Relaxed structures: amorphous Zr66Al22Ti12 oxide

A learned potential made each cell by melting and quenching, and DFT then relaxed it at 0 K.

A cell of the glass, with its volume free (Al8O66Ti4Zr23), relaxed in r2SCAN+rVV10:
101
Lattice="10.5119 0 0 0 10.5119 0 0 0 10.5119" pbc="T T T"
O 6.031 6.603 0.094
Zr 2.183 0.751 0.294
Zr 5.299 3.357 0.356
O 4.173 8.507 0.411
O 3.241 2.97 0.524
O 6.217 1.482 0.797
Zr 10.317 4.977 0.82
Zr 2.005 7.873 0.799
O 8.491 5.944 0.853
O 7.047 3.836 1.075
O 3.853 0.472 1.456
O 9.409 9.053 1.464
O 6.493 9.228 1.464
O 1.217 2.026 1.586
O 8.608 1.56 1.669
Al 7.179 5.389 2.029
Zr 5.162 7.586 2.062
O 1.857 9.572 2.13
O 1.622 4.644 2.185
O 9.632 3.847 2.304
O 3.196 7.021 2.292
O 0.644 7.151 2.349
Al 7.921 8.698 2.293
O 5.357 5.539 2.397
Al 10.152 2.043 2.468
Ti 2.705 3.137 2.458
O 4.89 3.029 2.618
Zr 6.89 2.115 2.752
O 7.2 7.137 2.77
Zr 3.412 10.405 3.332
O 10.374 0.5 3.374
Zr 0.111 9.002 3.359
O 7.284 4.244 3.503
O 4.806 8.962 3.633
Zr 1.904 6.178 3.66
O 2.701 1.757 3.792
O 6.009 0.759 3.902
O 8.555 8.836 3.954
O 0.412 2.801 4.072
O 3.179 4.371 4.051
Zr 5.328 4.509 4.249
O 8.371 2.207 4.278
Zr 9.295 4.146 4.355
O 8.998 6.124 4.486
Al 7.65 7.364 4.743
O 1.725 9.94 4.669
Ti 0.861 1.221 4.861
O 6.196 6.222 4.934
O 0.675 7.681 4.919
O 3.23 7.087 5.061
Al 5.731 10.068 5.182
O 0.868 5.078 5.255
O 4.122 0.012 5.846
O 6.185 8.46 5.828
O 9.944 1.019 6.05
O 6.317 3.241 6.004
Zr 2.497 3.99 6.052
O 4.378 4.974 6.129
Ti 4.862 6.99 6.11
Zr 7.934 1.937 6.194
Zr 10.042 6.426 6.347
Zr 2.138 8.537 6.268
O 1.793 2.091 6.372
O 9.013 4.049 6.386
O 6.946 0.224 6.485
O 8.402 7.58 6.458
O 3.782 7.988 7.34
O 1.744 10.23 7.421
Zr 3.365 0.966 7.473
O 0.985 7.429 7.472
O 3.835 2.958 7.591
Zr 5.698 4.221 7.743
O 5.696 6.355 7.695
Zr 7.482 9.038 7.699
O 2.127 4.906 7.776
Zr 0.102 0.913 8.022
O 9.504 9.703 7.984
O 8.85 2.234 8.093
O 10.125 5.504 8.187
Al 9.061 4.099 8.288
O 7.526 4.961 8.656
Al 1.181 6.194 8.837
O 5.73 8.915 8.787
O 1.772 1.974 9.029
O 6.248 2.728 9.115
Ti 2.661 3.713 9.241
Zr 4.59 7.235 9.215
O 8.253 7.818 9.269
O 3.905 0.517 9.368
O 4.396 4.662 9.432
O 7.463 0.02 9.521
O 2.677 6.892 9.612
Al 7.612 6.293 9.849
O 10.023 0.725 9.997
O 9.45 3.628 10.044
O 1.401 4.718 10.048
Zr 9.789 9.04 9.972
O 1.369 9.495 10.125
Zr 8.133 1.856 10.192
O 0.287 7.093 10.269
Zr 5.541 10.207 10.439

A cell of the glass, with its volume free (Al8O66Ti4Zr23), relaxed in r2SCAN+rVV10:
101
Lattice="10.5453 0 0 0 10.5453 0 0 0 10.5453" pbc="T T T"
Al 7.583 8.066 0.081
O 0.564 5.909 0.224
O 0.704 2.82 0.423
Ti 4.879 7.81 0.364
Zr 6.686 2.524 0.487
O 7.116 9.911 0.453
O 8.659 2.947 0.686
O 4.924 5.999 0.678
O 9.779 0.648 0.786
Zr 2.463 9.723 0.764
O 3.158 4.378 0.97
O 9.103 8.195 1.131
Zr 2.702 2.433 1.185
O 4.454 9.537 1.163
O 2.646 7.489 1.325
Zr 9.523 6.211 1.526
O 6.433 7.959 1.614
Ti 9.515 9.803 1.923
O 6.156 3.832 1.957
O 0.768 9.24 2.041
Al 6.045 9.848 2.004
O 6.245 1.124 2.063
Zr 10.016 2.43 2.221
O 2.514 0.586 2.338
Zr 4.484 5.057 2.517
O 10.029 4.496 2.596
O 4.042 2.994 2.949
O 7.948 6.002 2.918
Al 2.036 7.131 2.949
O 1.41 2.941 3.036
O 2.495 5.43 3.188
O 0.279 6.836 3.164
O 10.146 0.63 3.331
O 8.162 9.543 3.255
O 8.356 2.809 3.376
Zr 6.104 2.399 3.615
O 4.905 6.722 3.591
O 5.593 9.278 3.73
Zr 6.942 7.662 3.753
Zr 1.483 10.06 3.806
Al 8.273 4.532 3.89
Ti 0.856 4.815 3.932
O 2.715 8.418 3.98
O 6.611 4.258 4.649
Zr 2.961 2.591 4.7
O 4.689 1.468 4.837
Al 4.402 8.081 4.848
Zr 8.821 0.191 5.011
O 7.137 1.234 4.976
O 1.916 0.861 5.138
O 9.592 4.944 5.079
O 8.475 7.519 5.212
O 10.54 9.362 5.151
O 1.45 6.206 5.282
O 1.339 3.748 5.424
O 4.025 4.217 5.444
Zr 10.465 7.383 5.697
O 6.043 7.564 5.662
O 9.917 1.625 5.995
O 4.274 9.486 6.08
Zr 5.742 0.374 6.255
O 3.552 7.087 6.362
O 7.583 9.839 6.502
Zr 9.845 3.665 6.733
Zr 6.066 4.115 6.663
Zr 2.737 5.225 6.686
O 7.931 3.403 6.889
Zr 1.147 1.003 7.028
O 2.78 2.281 6.972
Zr 7.5 7.726 7.063
O 5.431 2.232 7.3
O 1.201 8.418 7.294
O 0.778 5.031 7.538
O 9.536 7.383 7.517
Zr 3.223 8.626 7.642
O 7.223 5.794 7.671
O 4.561 4.933 7.821
O 2.643 10.533 7.982
O 0.44 2.506 8.225
O 10.291 0.069 8.432
O 5.457 10.455 8.388
Zr 3.849 1.577 8.586
Ti 10.306 8.806 8.592
O 9.369 4.093 8.994
O 8.236 8.899 8.977
O 2.591 5.873 9.147
Al 7.881 5.085 9.18
O 7.671 1.378 9.342
O 2.78 3.309 9.255
Al 7.011 10.274 9.269
Zr 1.03 4.368 9.435
O 6.024 7.876 9.547
Zr 9.59 1.886 9.653
O 6.482 4.117 9.663
O 3.358 8.307 9.687
Zr 4.398 4.572 9.791
O 0.865 8.513 9.991
O 2.628 0.867 10.313
Al 1.919 7.048 10.3
O 4.703 2.416 10.405
O 8.193 6.305 10.418

A cell of the glass, with its volume free (Al8O66Ti4Zr23), relaxed in r2SCAN+rVV10:
101
Lattice="10.8203 0 0 0 10.8203 0 0 0 10.8203" pbc="T T T"
O 7.072 3.098 0.045
Zr 3.863 0.13 0.213
O 0.59 6.192 0.203
O 3.729 7.075 0.154
O 4.73 1.931 0.284
O 5.191 9.417 0.346
Al 6.941 9.758 0.3
O 9.134 5.137 0.436
Zr 9.578 7.166 0.623
O 7.245 0.582 0.77
O 1.931 1.275 0.981
Al 5.282 7.612 1.015
O 8.18 8.693 1.001
Al 4.346 4.983 1.242
O 2.631 9.479 1.22
Zr 1.959 7.228 1.297
O 0.237 8.478 1.258
O 0.174 3.801 1.567
O 2.635 5.204 1.556
Zr 0.741 10.38 1.56
Zr 6.248 2.316 1.729
Zr 2.041 3.281 1.7
O 8.661 2.258 2.135
O 5.368 6.083 2.073
O 4.509 3.518 2.236
Zr 8.942 4.275 2.227
O 6.038 8.481 2.438
O 4.258 0.367 2.501
O 6.977 4.078 2.717
O 9.09 6.776 2.653
O 3.343 7.726 2.885
Ti 7.705 8.271 2.914
O 10.518 0.427 3.025
Al 3.53 9.538 2.976
O 1.034 6.607 3.293
O 1.889 2.665 3.624
O 8.31 9.893 3.616
O 1.916 10.118 3.61
O 6.628 1.399 3.652
Zr 8.673 1.058 3.787
Zr 5.434 4.789 3.932
O 9.832 4.722 3.978
Al 2.617 6.601 4.06
Al 10.278 6.608 4.145
O 3.268 5.02 4.315
Zr 1.146 0.907 4.494
Zr 4.842 0.97 4.508
O 4.533 9.653 4.536
O 7.713 7.602 4.647
O 4.61 3.005 4.791
O 10.212 2.077 4.94
Al 2.881 3.385 4.952
O 10.431 8.272 5
O 5.291 6.469 5.307
O 6.807 4.405 5.413
O 2.717 7.551 5.525
O 2.867 1.373 5.604
Ti 10.502 4.053 5.608
Zr 8.55 9.076 5.653
O 10.519 5.904 5.937
O 8.344 0.421 5.969
Zr 4.645 8.33 6.044
O 1.524 3.763 6.12
O 0.465 10.74 6.197
Zr 1.277 8.773 6.285
O 5.277 0.713 6.475
Ti 6.398 5.551 6.673
O 6.628 9.169 6.752
O 9.587 3.402 6.967
O 3.165 9.561 7.029
Zr 9.993 1.398 7.074
O 7.938 6.228 7.37
O 9.076 8.524 7.457
Zr 3.373 0.732 7.647
Zr 6.827 0.256 7.755
O 5.397 7.254 7.75
Zr 10.055 6.594 7.872
O 0.804 7.823 7.855
O 0.947 1.842 8.141
O 5.649 4.657 8.121
O 3.59 2.764 8.179
Zr 1.89 4 8.227
O 2.882 5.657 8.272
O 8.968 0.62 8.536
O 7.092 2.118 8.581
Zr 7.279 7.893 8.576
O 0.116 4.983 8.79
O 4.972 0.564 8.955
Zr 4.526 6.165 9.246
Zr 5.382 2.885 9.334
O 7.158 9.776 9.352
O 2.423 0.326 9.519
O 9.001 7.214 9.552
Ti 0.935 1.558 10.039
O 10.091 2.804 10.103
Zr 8.472 1.695 10.267
O 1.673 3.404 10.285
O 6.224 7.175 10.272
O 4.641 4.514 10.43
Al 10.77 4.47 10.589
O 10.522 0.39 10.81

A cell of the glass, with its volume free (Al6O65Ti5Zr23), relaxed in r2SCAN+rVV10:
99
Lattice="10.7233 0 0 0 10.7233 0 0 0 10.7233" pbc="T T T"
Al 0.442 0.419 0.037
O 1.304 6.054 0.053
O 6.061 4.314 0.39
Zr 3.309 1.105 0.495
O 9.809 1.518 0.527
O 2.864 3.055 0.509
Zr 10.149 4.903 0.467
O 10.22 9.625 0.519
O 1.482 8.45 1.01
O 4.279 9.986 1.017
Zr 7.047 2.756 1.097
O 9.63 6.751 1.149
Zr 2.898 7.045 1.195
O 7.462 10.328 1.263
O 5.045 2.051 1.503
O 1.363 0.781 1.551
Zr 4.237 4.154 1.7
O 5.036 6.324 1.868
O 0.339 3.937 2.071
O 2.631 5.46 2.34
Zr 10.501 1.966 2.467
O 8.515 2.801 2.536
Zr 0.335 9.108 2.623
O 7.687 5.96 2.849
O 6.133 3.749 2.926
O 9.797 0.1 3.011
Al 9.368 6.66 2.967
O 3.372 8.268 2.973
Zr 4.765 9.8 2.965
O 0.514 7.026 3.093
O 6.407 8.476 3.221
Zr 7.952 10.016 3.295
O 3.546 0.652 3.419
O 3.547 3.436 3.441
Ti 6.04 6.683 3.383
O 9.168 8.379 3.351
O 6.211 0.476 3.505
Zr 1.125 5.151 3.685
Zr 4.993 2.185 3.937
O 9.738 5.158 4.001
Zr 7.882 4.115 4.113
O 1.513 9.639 4.137
O 0.861 2.007 4.247
O 4.704 6.914 4.719
Zr 2.238 0.714 5.038
Zr 2.903 8.19 5.007
O 1.959 6.453 5.118
O 9.133 2.575 5.2
O 6.617 2.7 5.199
O 6.789 5.518 5.157
O 4.576 9.51 5.18
O 8.034 10.428 5.364
O 1.28 4.197 5.63
O 3.809 1.89 5.75
Ti 7.724 1.412 5.958
Ti 0.102 2.844 5.995
O 4.028 4.656 6.424
Al 2.434 5.475 6.511
Zr 5.487 6.156 6.493
O 2.339 9.847 6.463
O 6.669 8.135 6.635
O 0.962 1.417 6.739
Ti 5.568 9.612 6.7
O 6.025 0.635 6.8
O 9.567 6.677 6.821
O 10.232 9.582 6.797
O 3.442 7.094 7.03
Al 4.092 3.015 7.093
Zr 8.752 8.383 7.183
O 10.015 3.743 7.515
O 8.143 1.77 7.684
Al 10.391 5.484 7.812
Zr 0.957 10.345 7.865
O 5.58 2.896 8.022
O 1.457 5.509 7.976
O 4.417 9.28 8.122
O 2.859 3.085 8.295
O 5.982 5.999 8.422
Al 3.123 8.059 8.46
Ti 6.242 1.384 8.612
O 1.437 8.47 8.808
O 6.909 10.076 8.867
O 10.143 0.535 9.12
Zr 9.376 2.518 9.242
O 9.143 8.591 9.156
O 9.903 6.002 9.406
Zr 2.227 4.293 9.647
O 4.821 0.812 9.712
O 1.937 0.368 9.772
O 0.371 3.509 9.919
O 3.931 7.752 10.047
O 7.494 1.588 10.084
Zr 5.312 9.409 10.053
Zr 5.693 6.168 10.328
Zr 0.023 7.735 10.277
Zr 8.442 10.3 10.294
O 8.549 3.83 10.595
O 3.766 5.367 10.596
O 6.527 7.968 10.643

A cell of the glass, with its volume free (Al8O66Ti4Zr23), relaxed in r2SCAN+rVV10:
101
Lattice="10.577 0 0 0 10.577 0 0 0 10.577" pbc="T T T"
O 3.51 5.335 0.036
Zr 5.577 1.394 0.074
O 2.168 3.16 0.357
O 2.85 9.156 0.409
O 0.854 0.702 0.476
O 0.897 5.653 0.602
O 9.093 9.567 0.606
Zr 6.805 6.487 1.056
Al 3.52 3.958 1.169
Ti 0.635 2.398 1.28
O 8.828 7.034 1.344
O 9.422 1.734 1.425
O 4.641 2.642 1.368
Al 5.504 9.228 1.421
O 7.921 4.556 1.498
O 4.955 7.539 1.458
O 4.427 0.056 1.94
O 6.683 1.141 1.875
Zr 2.218 10.344 1.917
O 2.411 7.106 2.031
O 6.975 8.735 2.337
Ti 1.141 5.734 2.405
O 1.884 1.689 2.515
O 5.872 5.427 2.511
Zr 9.283 8.614 2.546
Al 8.252 1.273 2.646
O 0.57 3.883 2.698
O 2.979 4.629 2.735
O 0.617 9.326 2.779
Al 5.161 1.519 2.943
Al 7.219 4.18 3.075
Zr 4.231 6.5 3.172
O 0.022 6.86 3.437
O 8.416 2.746 3.544
O 5.909 3.072 3.578
O 8.56 10.392 3.557
O 2.758 9.983 3.894
Zr 1.967 3.025 4.068
O 3.801 1.95 4.238
O 5.681 0.278 4.35
O 8.247 5.126 4.251
O 5.345 7.817 4.323
O 8.582 7.931 4.428
Zr 6.923 9.272 4.39
O 2.437 6.62 4.574
Zr 1.424 8.526 4.643
O 5.007 5.346 4.788
O 0.392 2.197 5.029
Ti 9.342 6.333 5.119
Zr 9.136 3.28 5.308
Zr 5.123 3.424 5.385
Zr 3.932 0.061 5.5
O 0.013 4.846 5.598
O 2.852 3.948 5.666
O 7.127 3.001 5.847
Zr 5.957 6.634 6.026
O 3.034 8.828 5.958
O 0.452 9.815 6.047
O 0.451 7.298 6.2
Zr 1.965 5.666 6.333
O 6.655 8.695 6.313
O 8.138 6.169 6.543
O 2.557 0.99 6.635
O 4.994 1.747 6.725
Zr 0.458 1.168 6.871
O 9.16 1.956 6.885
O 3.894 6.567 6.931
O 5.79 4.736 7.177
Al 3.535 8.203 7.533
Zr 7.05 2.17 7.713
Zr 0.287 8.653 7.85
O 4.67 9.559 7.867
Zr 3.464 2.133 8.128
O 1.308 2.633 8.139
O 6.279 6.913 8.084
Al 7.55 5.573 8.154
O 7.427 0.25 8.275
O 8.043 3.876 8.281
O 3.269 4.146 8.334
O 1.511 6.071 8.397
O 8.877 8.426 8.367
Zr 6.701 8.996 8.449
O 10.485 0.045 8.515
O 2.222 8.974 8.482
Zr 4.7 5.568 8.843
O 5.416 2.613 9.057
O 3.97 7.504 9.279
Zr 1.402 4.275 9.412
O 8.847 5.882 9.461
Al 3.741 9.692 9.513
O 3.602 0.886 9.682
O 0.345 7.973 9.948
O 6.389 5.218 10.001
O 7.705 1.947 10.053
Ti 9.095 7.627 10.094
Zr 9.46 0.591 10.183
O 10.32 3.249 10.212
O 7.17 7.961 10.205
Zr 8.415 3.866 10.311
O 5.508 9.85 10.293
Zr 2.255 7.245 10.48

A cell of the glass, with its volume free (Al8O66Ti4Zr23), relaxed in r2SCAN+rVV10:
101
Lattice="10.6185 0 0 0 10.6185 0 0 0 10.6185" pbc="T T T"
O 4.836 5.026 0.027
Al 1.94 1.086 0.29
O 7.613 4.616 0.325
O 9.541 10.203 0.426
Zr 5.199 0.314 0.524
O 8.334 2.169 0.494
O 8.771 6.849 0.509
O 2.44 6.777 0.579
Zr 4.621 6.953 0.632
O 5.776 2.512 0.719
O 3.515 1.454 0.94
Zr 3.989 3.582 1.244
O 7.072 10.477 1.274
Zr 1.896 8.6 1.45
O 4.002 8.963 1.386
O 1.435 0.01 1.569
Zr 10.577 3.495 1.668
Ti 7.302 2.961 1.856
O 1.932 3.825 1.932
Zr 7.596 5.995 2.003
Al 10.275 10.569 1.988
O 5.994 7.192 2.133
O 3.952 5.507 2.276
O 6.191 4.416 2.365
O 0.097 8.774 2.434
O 10.298 1.655 2.617
O 8.715 4.062 2.65
O 5.163 0.15 2.845
O 0.092 5.354 2.873
Zr 2.054 5.696 3.017
O 2.575 7.669 3.132
Al 7.076 10.578 3.096
O 4.265 3.015 3.232
O 7.308 1.812 3.391
Zr 4.613 8.699 3.42
O 9.016 10.3 3.402
O 8.892 7.087 3.631
Zr 5.069 5.065 4.011
Ti 9.802 8.611 4.028
O 6.618 9.072 3.99
Zr 3.805 1.277 4.057
O 7.076 5.673 4.309
Zr 9.4 5.017 4.547
Zr 9.466 1.657 4.603
O 3.26 9.822 4.566
O 0.133 3.293 4.703
O 2.867 4.982 4.656
O 4.961 7.125 4.678
O 0.66 8.434 5.175
O 5.242 1.309 5.38
Al 6.83 2.201 5.394
O 8.299 3.385 5.374
Zr 6.997 7.545 5.38
O 7.817 0.723 5.528
O 2.775 2.239 5.545
O 5.712 3.806 5.504
O 0.372 5.631 5.825
O 8.838 8.667 5.767
Zr 1.62 3.925 6.031
Ti 2.35 9.082 6.13
O 10.205 0.797 6.248
O 8.562 6.132 6.236
Zr 10.224 7.384 6.847
Zr 4.541 2.557 6.939
Zr 7.114 4.7 6.903
O 6.626 9.082 6.855
O 1.91 10.541 6.985
O 3.327 4.213 7.113
O 6.116 6.508 7.106
O 3.867 9.041 7.223
Zr 8.284 10.255 7.215
O 6.781 2.41 7.267
O 1.588 7.754 7.492
O 0.858 2.931 7.88
O 9.995 9.247 7.993
Zr 0.357 0.951 8.141
O 4.006 1.361 8.296
O 5.543 4.04 8.376
Zr 5.565 8.276 8.383
Al 3.324 10.393 8.374
O 8.279 4.361 8.525
O 9.015 1.022 8.733
O 9.711 6.695 8.749
O 1.605 5.381 8.812
Zr 3.806 4.986 8.902
O 3.707 7.055 9.058
Ti 1.789 7.113 9.245
O 7.713 9.396 9.223
O 1.894 0.158 9.417
Zr 7.008 2.921 9.454
Al 1.09 3.733 9.516
O 6.528 0.961 9.614
O 4.543 9.724 9.572
Al 8.947 5.402 9.902
Zr 9.357 8.429 9.933
O 2.849 3.585 9.999
O 6.121 7.317 10.001
O 0.805 8.35 10.262
Al 8.094 0.399 10.362
O 10.392 4.535 10.493
O 0.685 2.243 10.554
